Relaxed point defects in Lu3TaO7 (C2221)

Each is one defect in a periodic cell, named by the atoms that it adds and removes. Nearby atoms may have rearranged, and its site needn't be the most stable one. Unless it was free, the lattice is the bulk crystal's, which may come from another functional.

One interstitial F atom (FLu18O42Ta6, charge -1), loosely relaxed in r2SCAN:
67
Lattice="3.7185 -5.1629 -7.3055 3.7185 5.1629 -7.3055 7.437 0 7.3055" pbc="T T T"
Lu 7.144 0.022 -11
Lu 5.396 -2.397 -9.161
O 7.422 -1.355 -9.197
Lu 5.69 2.772 -9.211
O 7.42 1.44 -9.109
O 4.99 1.373 -7.684
O 5.833 -3.89 -7.56
Ta 11.16 0.09 -7.579
O 9.518 1.277 -7.366
Lu 7.68 -0.05 -7.314
O 9.641 -1.243 -7.192
O 5.104 -1.317 -7.079
O 5.849 3.879 -7.149
Lu 5.643 -2.765 -5.565
Lu 9.175 -2.763 -5.635
O 11.162 0.69 -5.601
Lu 5.424 2.419 -5.556
O 3.666 -3.788 -5.536
O 7.411 -1.482 -5.546
O 3.713 0.703 -5.528
O 7.379 1.313 -5.494
O 3.707 3.746 -5.476
Lu 9.386 2.372 -5.434
O 2.312 -1.339 -4.008
O 9.709 -1.332 -4.014
O 6.147 3.83 -4.009
O 5.24 -1.347 -3.859
O 12.646 -1.303 -3.917
O 8.976 3.907 -3.854
Ta 11.1 -0.037 -3.785
F 5.536 -4.019 -3.651
O 9.119 -3.93 -3.725
Ta 3.678 -0.026 -3.687
Lu 7.131 -0.038 -3.686
Ta 7.515 5.138 -3.567
O 5.233 1.247 -3.51
O 12.669 1.263 -3.502
O 2.339 1.317 -3.389
O 9.804 1.347 -3.42
O 7.312 -3.941 -2.01
Lu 9.273 -2.557 -1.961
O 11.122 -3.713 -1.942
O 11.142 -0.722 -1.908
O 7.427 1.345 -1.879
Lu 5.696 2.695 -1.918
O 11.14 3.825 -1.895
O 7.459 4.043 -1.866
O 7.393 -1.312 -1.846
O 3.692 -0.722 -1.843
Lu 9.182 2.69 -1.804
Lu 5.466 -2.463 -1.724
O 5.005 1.335 -0.327
O 9.081 -3.943 -0.206
O 9.6 1.257 -0.226
Lu 11.178 -5.12 -0.06
Lu 7.722 -0.014 -0.056
Ta 11.149 -0.022 -0.086
Ta 3.646 -0.015 0.027
O 9.595 -1.302 0.126
O 8.825 3.869 0.217
O 5 -1.365 0.301
Lu 9.13 -2.796 1.745
O 7.475 1.351 1.723
O 7.394 -1.459 1.76
Lu 9.417 2.435 1.777
O 3.599 0.745 1.869
Lu 7.265 0 3.556

One interstitial F atom (FLu18O42Ta6, charge +1), loosely relaxed in r2SCAN:
67
Lattice="3.7185 -5.1629 -7.3055 3.7185 5.1629 -7.3055 7.437 0 7.3055" pbc="T T T"
Lu 7.206 -0.172 -11.139
Lu 5.594 2.842 -9.188
Lu 5.446 -2.348 -9.055
O 7.413 -1.211 -9.104
O 11.141 -0.805 -9.108
F 7.294 1.665 -8.488
O 4.856 1.462 -7.664
O 5.862 -3.826 -7.459
O 9.58 1.27 -7.427
Ta 3.711 0.003 -7.27
Ta 11.153 -0.003 -7.287
O 9.58 -1.28 -7.05
Lu 7.654 -0.133 -7.104
O 5.832 3.935 -7.096
O 5.19 -1.208 -6.935
O 3.637 -3.833 -5.586
Lu 9.141 -2.774 -5.47
Lu 5.41 2.41 -5.547
O 3.66 3.679 -5.531
O 7.305 -4.389 -5.389
Lu 5.623 -2.711 -5.362
O 7.426 -1.46 -5.358
O 3.71 0.74 -5.438
O 11.183 0.749 -5.441
O 7.398 1.348 -5.397
Lu 9.443 2.34 -5.409
O 2.38 -1.344 -3.956
O 9.834 -1.354 -3.939
O 5.935 3.954 -3.948
O 12.669 -1.322 -3.837
O 5.285 -1.182 -3.759
O 8.964 3.812 -3.821
Ta 7.515 5.013 -3.662
Ta 3.696 0.028 -3.598
Ta 11.165 -0.009 -3.611
Lu 7.125 0.066 -3.554
O 8.976 -3.946 -3.435
O 5.048 -3.76 -3.378
O 12.79 1.231 -3.383
O 5.199 1.367 -3.424
O 2.322 1.331 -3.274
O 9.829 1.333 -3.265
O 6.457 -3.685 -2.975
Lu 9.41 -2.393 -1.867
O 11.147 -3.692 -1.816
O 11.161 -0.769 -1.782
O 3.684 -0.74 -1.766
O 7.383 1.46 -1.779
Lu 5.66 2.805 -1.818
O 11.108 3.848 -1.834
O 7.408 -1.304 -1.723
Lu 9.138 2.714 -1.678
Lu 5.446 -2.285 -1.61
O 8.755 -3.844 -0.349
O 4.979 1.389 -0.279
O 9.543 1.238 -0.123
Lu 0.229 0.067 -0.04
Ta 3.663 0.04 0.058
Lu 7.689 -0.025 0.083
O 9.623 -1.304 0.223
O 5.031 -1.284 0.438
O 8.72 3.792 0.377
Lu 9.152 -2.777 1.808
O 7.417 -1.449 1.873
O 7.397 1.332 1.87
Lu 9.376 2.354 1.908
Lu 7.194 0.036 3.684

One interstitial F atom (FLu18O42Ta6, atomic moments summing to 0.9 μB), loosely relaxed in r2SCAN:
67
Lattice="3.7185 -5.1629 -7.3055 3.7185 5.1629 -7.3055 7.437 0 7.3055" pbc="T T T"
Lu 7.208 -0.168 -11.131
Lu 5.608 2.824 -9.189
O 7.396 -1.211 -9.089
O 11.137 -0.876 -9.083
Lu 5.423 -2.358 -9.041
F 7.291 1.696 -8.39
O 4.856 1.442 -7.669
O 5.867 -3.842 -7.469
O 9.562 1.254 -7.388
Ta 11.141 -0.001 -7.302
Lu 7.657 -0.145 -7.088
O 5.836 3.924 -7.093
O 9.578 -1.287 -7.049
O 5.142 -1.242 -6.921
O 3.609 -3.835 -5.633
Lu 9.148 -2.797 -5.485
Lu 5.414 2.422 -5.533
O 3.67 3.679 -5.53
O 7.283 -4.393 -5.382
O 7.415 -1.487 -5.367
O 3.7 0.74 -5.44
O 11.183 0.747 -5.443
O 7.388 1.34 -5.382
Lu 9.414 2.368 -5.383
Lu 5.601 -2.741 -5.322
O 2.367 -1.341 -3.972
O 9.786 -1.323 -3.954
O 5.937 3.975 -3.933
O 12.638 -1.336 -3.846
O 5.288 -1.158 -3.778
O 8.95 3.849 -3.784
O 9.146 -3.971 -3.56
Ta 3.686 0.028 -3.595
Ta 11.155 -0.016 -3.619
Ta 7.485 5.11 -3.6
Lu 7.125 0.063 -3.55
O 4.856 -3.7 -3.389
O 12.783 1.225 -3.38
O 5.177 1.38 -3.42
O 2.3 1.324 -3.277
O 9.837 1.351 -3.271
O 6.882 -3.626 -2.739
Lu 9.345 -2.437 -1.926
O 11.13 -3.683 -1.79
O 11.141 -0.776 -1.791
O 3.676 -0.747 -1.773
O 7.385 1.469 -1.795
Lu 5.659 2.807 -1.821
O 11.134 3.843 -1.84
Lu 5.476 -2.377 -1.684
O 7.399 -1.248 -1.729
Lu 9.142 2.737 -1.703
O 8.732 -3.833 -0.355
O 4.993 1.371 -0.277
Lu 0.24 0.063 -0.056
O 9.547 1.249 -0.142
Ta 11.133 -0.007 0.03
Ta 3.675 0.017 0.066
Lu 7.692 -0.011 0.054
O 9.597 -1.299 0.21
O 5.018 -1.297 0.444
O 8.739 3.82 0.384
Lu 9.138 -2.783 1.784
O 7.433 1.34 1.828
O 7.407 -1.447 1.866
Lu 9.384 2.363 1.889
Lu 7.248 0.01 3.646

Ge in place of one Lu atom (GeLu17O42Ta6, charge +1), loosely relaxed in r2SCAN:
66
Lattice="3.7185 -5.1629 -7.3055 3.7185 5.1629 -7.3055 7.437 0 7.3055" pbc="T T T"
Lu 7.144 -0.122 -11.09
Lu 5.754 2.81 -9.201
Lu 5.456 -2.424 -9.076
O 7.425 -1.24 -9.131
O 11.145 -0.792 -9.14
O 7.7 1.817 -9.125
O 5.227 1.226 -7.677
O 9.702 1.385 -7.623
O 5.873 -3.851 -7.454
Ta 3.735 0.008 -7.336
Lu 7.689 0.038 -7.275
Ta 11.234 -0.041 -7.313
O 9.589 -1.178 -7.079
O 5.908 3.883 -7.099
O 4.904 -1.416 -6.899
Lu 5.462 2.392 -5.555
O 3.709 -3.863 -5.474
Lu 9.123 -2.715 -5.512
O 7.358 -1.404 -5.532
O 3.75 0.762 -5.507
O 11.135 0.753 -5.505
O 3.699 3.69 -5.517
Lu 5.663 -2.774 -5.396
O 7.471 1.341 -5.445
Lu 9.455 2.409 -5.432
O 2.388 -1.356 -4.018
O 6.027 3.875 -3.991
O 12.652 -1.298 -3.92
O 9.649 -1.238 -3.9
O 8.976 3.875 -3.841
O 5.228 -1.337 -3.715
Ta 3.704 -0.016 -3.659
Lu 7.097 -0.045 -3.653
Ta 11.148 0.01 -3.657
Ta 7.476 5.104 -3.691
O 8.993 -3.896 -3.471
O 5.261 1.286 -3.486
O 12.761 1.232 -3.431
O 2.328 1.35 -3.391
O 9.937 1.429 -3.301
O 6.187 -3.792 -3.216
Lu 9.446 -2.419 -1.879
O 7.447 1.347 -1.861
Lu 5.708 2.753 -1.883
O 11.151 -3.703 -1.845
Ge 5.678 -2.743 -1.841
O 11.204 -0.78 -1.847
O 3.533 -0.514 -1.819
Lu 9.175 2.733 -1.757
O 11.174 3.826 -1.825
O 7.092 -1.572 -1.744
O 8.857 -3.875 -0.331
O 5.083 1.393 -0.287
O 9.62 1.27 -0.188
Lu 0.3 0.015 -0.022
Ta 3.749 0.009 0.006
Lu 7.571 -0.035 0.045
O 9.529 -1.258 0.1
O 8.775 3.776 0.324
O 5.069 -1.259 0.434
Lu 9.185 -2.753 1.741
O 7.387 1.345 1.804
O 7.453 -1.437 1.857
O 3.659 0.805 1.861
Lu 9.421 2.328 1.87
Lu 7.199 0.017 3.658

Ge in place of one Lu atom (GeLu17O42Ta6, charge -1), loosely relaxed in r2SCAN:
66
Lattice="3.7185 -5.1629 -7.3055 3.7185 5.1629 -7.3055 7.437 0 7.3055" pbc="T T T"
Lu 7.215 0.046 -10.956
Lu 5.707 2.826 -9.182
Lu 5.464 -2.394 -9.1
O 7.462 -1.353 -9.127
O 11.119 -0.699 -9.12
O 7.426 1.425 -9.062
O 5.035 1.409 -7.665
O 5.887 -3.833 -7.462
O 9.514 1.197 -7.453
Ta 3.778 0.021 -7.281
Ta 11.157 0.004 -7.288
Lu 7.613 -0.148 -7.182
O 9.616 -1.328 -7.084
O 5.787 3.934 -7.142
O 5.28 -1.202 -7.015
Lu 5.462 2.423 -5.574
O 3.671 -3.781 -5.512
Lu 9.2 -2.832 -5.511
O 3.726 0.822 -5.484
O 11.155 0.764 -5.468
O 7.377 -4.341 -5.449
Lu 5.686 -2.774 -5.44
O 7.468 -1.503 -5.354
O 7.376 1.232 -5.413
Lu 9.371 2.342 -5.353
O 3.758 3.759 -5.412
O 10.001 -1.408 -4.055
O 5.058 -1.228 -4.07
O 6.258 3.685 -4.008
O 2.114 -1.219 -3.947
O 12.773 -1.22 -3.819
O 9.038 3.904 -3.789
Ta 7.453 5.134 -3.68
Lu 6.994 -0.06 -3.59
Ta 3.638 0.012 -3.641
Ta 11.184 0.005 -3.628
O 8.952 -3.877 -3.455
O 12.745 1.313 -3.472
O 5.136 1.278 -3.352
O 2.252 1.381 -3.408
O 5.877 -4.015 -3.331
O 9.869 1.352 -3.279
Lu 9.475 -2.397 -1.911
O 7.754 -1.153 -1.905
O 11.183 -3.752 -1.806
O 11.185 -0.763 -1.805
O 3.588 -0.638 -1.827
O 7.446 1.511 -1.848
Lu 5.718 2.758 -1.846
Lu 9.178 2.793 -1.767
O 11.156 3.827 -1.818
Ge 5.362 -2.831 -1.733
O 8.686 -3.763 -0.358
O 5.191 1.208 -0.28
O 9.646 1.286 -0.213
Lu 7.757 0.034 -0.082
Lu 0.248 0.023 -0.008
Ta 3.715 -0.016 0.017
O 9.729 -1.279 0.264
O 8.833 3.878 0.323
O 4.682 -1.425 0.677
O 7.349 -1.462 1.688
Lu 9.112 -2.736 1.775
O 7.491 1.334 1.82
Lu 9.449 2.435 1.894
Lu 7.331 -0.036 3.616

Ge in place of one Lu atom (GeLu17O42Ta6, atomic moments summing to 0.8 μB), loosely relaxed in r2SCAN:
66
Lattice="3.7185 -5.1629 -7.3055 3.7185 5.1629 -7.3055 7.437 0 7.3055" pbc="T T T"
Lu 7.153 -0.024 -10.997
O 7.544 1.525 -9.197
Lu 5.732 2.822 -9.186
Lu 5.45 -2.409 -9.097
O 7.433 -1.32 -9.13
O 11.135 -0.739 -9.126
O 5.128 1.347 -7.665
O 5.866 -3.838 -7.457
O 9.596 1.312 -7.542
Ta 3.782 0.021 -7.297
Ta 11.184 -0.024 -7.295
Lu 7.553 -0.133 -7.179
O 9.576 -1.242 -7.084
O 5.811 3.921 -7.138
O 5.251 -1.233 -7
O 3.698 -3.8 -5.469
Lu 9.181 -2.798 -5.516
O 11.127 0.745 -5.481
O 3.736 0.797 -5.49
Lu 5.457 2.44 -5.547
O 3.712 3.742 -5.461
O 7.36 -4.331 -5.432
Lu 5.687 -2.76 -5.428
O 7.449 -1.469 -5.388
O 7.388 1.27 -5.419
Lu 9.392 2.355 -5.378
O 9.876 -1.375 -3.987
O 2.198 -1.266 -3.957
O 5.111 -1.243 -3.979
O 6.117 3.836 -3.991
O 12.717 -1.258 -3.854
O 9.009 3.874 -3.795
Lu 7.012 -0.052 -3.582
Ta 3.653 0.003 -3.64
Ta 11.152 -0.002 -3.634
O 9.04 -3.913 -3.485
O 12.725 1.279 -3.453
O 2.232 1.344 -3.406
O 5.16 1.309 -3.397
O 9.853 1.351 -3.289
O 6.162 -3.79 -3.202
Lu 9.438 -2.412 -1.897
Lu 5.704 2.771 -1.851
O 11.157 -3.728 -1.802
Ge 5.49 -2.83 -1.764
O 7.454 -1.379 -1.822
O 11.18 -0.774 -1.812
O 3.609 -0.611 -1.818
O 7.434 1.44 -1.845
Lu 9.175 2.765 -1.768
O 11.159 3.823 -1.819
O 8.769 -3.826 -0.329
O 5.129 1.292 -0.279
O 9.655 1.268 -0.219
Lu 0.258 0.029 -0.009
Ta 3.709 0.004 0.018
Lu 7.729 -0.01 -0.03
O 9.696 -1.286 0.223
O 8.783 3.813 0.324
O 4.765 -1.366 0.649
O 7.38 -1.462 1.734
Lu 9.13 -2.75 1.778
O 7.462 1.327 1.79
Lu 9.435 2.39 1.885
Ta 3.783 -0.035 3.626
Lu 7.318 -0.003 3.645

Ge in place of one Lu atom (GeLu17O42Ta6, charge +1), relaxed in HSE06:
66
Lattice="3.7185 -5.1629 -7.3055 3.7185 5.1629 -7.3055 7.437 0 7.3055" pbc="T T T"
Lu 7.136 -0.159 -11.123
Lu 5.764 2.79 -9.198
Lu 5.45 -2.441 -9.092
O 7.416 -1.234 -9.141
O 11.14 -0.761 -9.133
O 7.729 1.854 -9.07
O 5.276 1.173 -7.651
O 9.709 1.373 -7.559
O 5.897 -3.871 -7.481
Ta 11.245 -0.058 -7.293
Lu 7.657 0.031 -7.26
O 9.601 -1.175 -7.08
O 5.944 3.871 -7.11
O 4.841 -1.467 -6.938
O 7.358 -1.407 -5.567
O 3.71 -3.884 -5.482
Lu 9.123 -2.7 -5.503
O 11.15 0.731 -5.494
O 3.736 0.752 -5.515
Lu 5.463 2.395 -5.545
O 3.702 3.67 -5.531
Lu 5.652 -2.771 -5.425
O 7.467 1.342 -5.427
Lu 9.46 2.411 -5.392
O 2.396 -1.389 -3.979
O 6.046 3.898 -3.992
O 12.637 -1.318 -3.937
O 5.194 -1.234 -3.929
O 9.632 -1.208 -3.88
O 8.972 3.888 -3.822
Ta 3.691 -0.019 -3.668
Lu 7.062 -0.042 -3.677
Ta 7.492 5.119 -3.685
Ta 11.156 0.009 -3.649
O 9.004 -3.884 -3.478
O 5.208 1.325 -3.467
O 12.782 1.199 -3.418
O 2.214 1.281 -3.433
O 9.99 1.454 -3.305
O 6.201 -3.767 -3.199
Lu 9.437 -2.411 -1.869
O 11.204 -0.77 -1.85
O 7.446 1.348 -1.868
Lu 5.707 2.762 -1.874
O 11.13 -3.694 -1.811
Ge 5.714 -2.821 -1.759
O 7.012 -1.555 -1.757
O 3.623 -0.504 -1.822
Lu 9.187 2.731 -1.766
O 11.196 3.837 -1.82
O 8.815 -3.86 -0.331
O 5.092 1.396 -0.27
O 9.677 1.294 -0.217
Lu 0.317 0.004 -0.024
Ta 3.764 0.012 0.009
Ta 11.167 0.007 -0.03
O 9.494 -1.228 0.09
Lu 7.47 -0.059 0.055
O 8.79 3.775 0.31
O 5.116 -1.203 0.489
Lu 9.194 -2.744 1.737
O 7.378 1.343 1.782
Lu 9.418 2.306 1.842
O 7.463 -1.445 1.885
O 3.651 0.805 1.869
Lu 7.255 0.044 3.673

Ge in place of one Lu atom (GeLu17O42Ta6, atomic moments summing to 0.8 μB), loosely relaxed in HSE06:
66
Lattice="3.7185 -5.1629 -7.3055 3.7185 5.1629 -7.3055 7.437 0 7.3055" pbc="T T T"
Lu 7.149 -0.04 -11.006
O 7.559 1.527 -9.199
Lu 5.738 2.821 -9.186
Lu 5.444 -2.416 -9.096
O 7.423 -1.316 -9.128
O 11.137 -0.73 -9.124
O 5.138 1.338 -7.658
O 9.609 1.317 -7.56
O 5.866 -3.84 -7.451
Ta 3.779 0.022 -7.298
Ta 11.187 -0.029 -7.294
Lu 7.538 -0.131 -7.182
O 9.572 -1.229 -7.087
O 5.809 3.924 -7.14
O 5.229 -1.24 -7.006
O 3.701 -3.812 -5.467
Lu 9.182 -2.789 -5.514
O 11.124 0.734 -5.483
O 3.732 0.784 -5.492
Lu 5.459 2.441 -5.544
O 3.708 3.732 -5.468
O 7.352 -4.341 -5.424
Lu 5.681 -2.753 -5.425
O 7.442 -1.469 -5.393
O 7.391 1.269 -5.425
Lu 9.392 2.363 -5.387
O 9.887 -1.375 -3.983
O 2.22 -1.269 -3.953
O 5.113 -1.226 -3.985
O 6.111 3.851 -3.983
O 12.713 -1.261 -3.855
O 8.999 3.875 -3.797
Lu 7.015 -0.052 -3.579
Ta 3.659 0.006 -3.639
Ta 11.153 -0.003 -3.636
O 9.033 -3.915 -3.484
O 12.727 1.271 -3.452
O 2.238 1.342 -3.411
O 5.16 1.312 -3.4
O 9.861 1.349 -3.299
O 6.18 -3.783 -3.187
Lu 9.429 -2.415 -1.891
O 11.154 -3.729 -1.803
Ge 5.498 -2.846 -1.765
O 7.464 -1.365 -1.821
O 11.177 -0.753 -1.814
O 3.603 -0.585 -1.814
O 7.429 1.446 -1.839
Lu 5.695 2.773 -1.845
Lu 9.182 2.755 -1.771
O 11.164 3.824 -1.825
O 8.766 -3.834 -0.318
O 5.109 1.298 -0.269
O 9.661 1.264 -0.221
Lu 0.26 0.025 -0.009
Ta 3.703 0.007 0.024
Lu 7.722 -0.015 -0.032
O 9.706 -1.286 0.225
O 8.772 3.808 0.319
O 4.762 -1.361 0.635
O 7.391 -1.462 1.745
Lu 9.141 -2.749 1.783
O 7.459 1.322 1.791
Lu 9.432 2.384 1.881
Ta 3.788 -0.037 3.63
Lu 7.32 -0.001 3.645

Ge in place of one Lu atom (GeLu17O42Ta6, charge -1), loosely relaxed in HSE06:
66
Lattice="3.7185 -5.1629 -7.3055 3.7185 5.1629 -7.3055 7.437 0 7.3055" pbc="T T T"
Lu 7.215 0.037 -10.963
Lu 5.707 2.826 -9.179
Lu 5.47 -2.397 -9.101
O 7.463 -1.347 -9.127
O 11.12 -0.685 -9.12
O 7.435 1.426 -9.065
O 5.037 1.406 -7.66
O 5.893 -3.833 -7.458
O 9.515 1.196 -7.461
Ta 3.777 0.024 -7.281
Ta 11.156 0.002 -7.288
Lu 7.605 -0.149 -7.18
O 9.616 -1.325 -7.089
O 5.784 3.938 -7.143
O 5.267 -1.202 -7.021
Lu 5.467 2.425 -5.573
O 3.673 -3.787 -5.509
Lu 9.201 -2.824 -5.509
O 11.153 0.75 -5.47
O 3.724 0.811 -5.485
Lu 5.68 -2.77 -5.439
O 7.465 -1.508 -5.358
O 7.38 1.229 -5.414
Lu 9.371 2.353 -5.358
O 3.754 3.751 -5.418
O 5.055 -1.219 -4.072
O 10.019 -1.411 -4.048
O 6.265 3.686 -4.003
O 2.127 -1.219 -3.943
O 12.772 -1.219 -3.818
O 9.034 3.909 -3.786
Ta 7.455 5.131 -3.679
Lu 7.002 -0.066 -3.591
Ta 3.639 0.013 -3.643
Ta 11.189 0.004 -3.631
O 8.948 -3.881 -3.457
O 12.745 1.308 -3.47
O 5.138 1.275 -3.356
O 2.259 1.381 -3.412
O 5.886 -4.018 -3.326
O 9.879 1.348 -3.29
Lu 9.458 -2.393 -1.907
O 7.755 -1.143 -1.905
O 11.177 -3.74 -1.806
O 11.185 -0.749 -1.806
O 3.584 -0.615 -1.824
O 7.444 1.514 -1.847
Lu 5.714 2.755 -1.845
Lu 9.187 2.787 -1.774
O 11.159 3.831 -1.814
Ge 5.365 -2.83 -1.737
O 8.677 -3.767 -0.351
O 5.177 1.207 -0.273
O 9.649 1.282 -0.213
Lu 7.757 0.024 -0.084
Lu 0.248 0.026 -0.007
Ta 3.708 -0.015 0.019
O 9.74 -1.278 0.266
O 8.82 3.874 0.317
O 4.67 -1.422 0.672
O 7.354 -1.462 1.693
Lu 9.116 -2.734 1.778
O 7.483 1.323 1.821
O 3.657 0.812 1.861
Lu 9.44 2.433 1.893
Lu 7.335 -0.039 3.625

Zr in place of one Lu atom (Lu17O42Ta6Zr, charge -1), loosely relaxed in r2SCAN:
66
Lattice="3.7185 -5.1629 -7.3055 3.7185 5.1629 -7.3055 7.437 0 7.3055" pbc="T T T"
Lu 7.147 -0.079 -11
O 11.156 -0.75 -9.161
O 7.537 1.41 -9.194
Lu 5.694 2.701 -9.185
Lu 5.454 -2.466 -9.076
O 7.413 -1.353 -9.12
O 5.128 1.278 -7.591
O 9.61 1.305 -7.565
O 5.878 -3.841 -7.41
Lu 7.709 0.002 -7.313
Ta 11.188 -0.008 -7.332
Ta 3.693 -0.002 -7.208
O 5.945 3.923 -7.156
O 9.586 -1.243 -7.119
O 4.967 -1.394 -6.914
Lu 5.461 2.424 -5.569
Lu 9.155 -2.768 -5.509
O 7.403 -1.419 -5.509
O 11.12 0.747 -5.491
O 7.469 1.369 -5.5
Lu 9.449 2.451 -5.489
O 3.706 3.705 -5.514
O 3.717 -3.839 -5.44
Lu 5.691 -2.748 -5.368
O 3.684 0.756 -5.407
O 6.007 3.905 -3.978
O 2.321 -1.318 -3.869
O 9.722 -1.287 -3.943
O 12.68 -1.298 -3.866
O 8.95 3.878 -3.885
O 5.263 -1.279 -3.734
Lu 7.142 -0.019 -3.693
Ta 11.128 -0.003 -3.633
O 9.035 -3.892 -3.464
O 12.727 1.234 -3.47
O 2.035 1.254 -3.46
O 5.266 1.306 -3.535
Ta 3.651 0.11 -3.389
O 6.225 -3.734 -3.256
O 9.903 1.413 -3.31
Lu 9.425 -2.379 -1.857
O 7.45 1.421 -1.923
Lu 5.692 2.722 -1.881
Zr 5.449 -2.434 -1.782
O 7.357 -1.403 -1.845
O 3.775 -1.112 -1.821
O 11.168 -0.734 -1.804
Lu 9.159 2.779 -1.788
O 11.166 3.821 -1.803
O 11.125 -3.716 -1.721
O 8.737 -3.785 -0.325
Ta 3.751 0.125 -0.275
O 5.332 1.286 -0.208
O 9.6 1.29 -0.204
Lu 0.31 -0.013 0.029
Lu 7.49 0.008 0.004
O 5.258 -1.312 0.126
O 9.561 -1.256 0.188
O 8.779 3.828 0.317
Lu 9.185 -2.707 1.828
O 3.734 0.756 1.765
O 7.411 1.368 1.806
Lu 9.408 2.351 1.844
O 7.447 -1.409 1.862
Ta 3.746 0.002 3.559
Lu 7.334 0.058 3.678

Zr in place of one Lu atom (Lu17O42Ta6Zr, atomic moments summing to 0.7 μB), loosely relaxed in r2SCAN:
66
Lattice="3.7185 -5.1629 -7.3055 3.7185 5.1629 -7.3055 7.437 0 7.3055" pbc="T T T"
Lu 7.336 0.004 -10.926
O 11.111 -0.736 -9.193
Lu 5.736 2.73 -9.215
Lu 5.448 -2.397 -9.053
O 7.403 -1.345 -9.096
O 7.443 1.429 -9.123
O 5.043 1.352 -7.64
O 5.923 -3.941 -7.5
O 9.555 1.282 -7.461
Ta 11.116 0.004 -7.37
Lu 7.661 0.022 -7.273
O 9.534 -1.251 -7.148
O 5.917 3.889 -7.109
O 5.074 -1.321 -6.968
O 3.673 3.752 -5.762
O 3.767 -3.889 -5.634
O 7.439 -4.144 -5.481
Lu 9.179 -2.702 -5.531
O 11.15 0.734 -5.489
Lu 5.403 2.408 -5.526
Lu 5.718 -2.687 -5.393
O 7.444 -1.345 -5.43
O 3.704 0.761 -5.446
O 7.411 1.419 -5.449
Lu 9.463 2.392 -5.397
O 2.514 -1.444 -4.017
O 9.906 -1.362 -3.981
O 5.81 3.903 -3.923
O 12.797 -1.286 -3.824
O 5.27 -1.241 -3.802
O 8.971 3.858 -3.808
Ta 7.384 5.096 -3.811
Ta 11.219 -0.002 -3.656
Ta 3.665 -0.001 -3.573
Lu 7.114 0.042 -3.634
O 12.791 1.257 -3.511
O 5.994 -3.859 -3.393
O 8.964 -3.916 -3.449
O 5.193 1.309 -3.44
O 2.197 1.23 -3.314
O 9.942 1.378 -3.259
Lu 9.415 -2.395 -1.893
O 7.46 -1.335 -1.866
O 7.438 1.459 -1.857
Lu 5.478 -2.421 -1.804
O 3.72 -0.751 -1.754
O 11.187 -0.762 -1.816
Lu 5.683 2.774 -1.841
Lu 9.145 2.771 -1.734
O 11.198 3.896 -1.715
O 11.133 -3.756 -1.623
O 8.686 -3.788 -0.362
O 5.14 1.308 -0.279
O 9.588 1.267 -0.177
Zr 0.478 0.018 -0.015
Lu 7.608 -0.033 0.014
Ta 11.14 0.005 0.022
O 9.593 -1.277 0.184
Ta 3.849 -0.075 0.171
O 5.352 -1.288 0.258
O 8.613 3.755 0.345
Lu 9.177 -2.809 1.734
O 7.414 1.323 1.844
O 7.488 -1.455 1.95
Lu 9.391 2.388 1.867
Lu 7.15 0.032 3.675
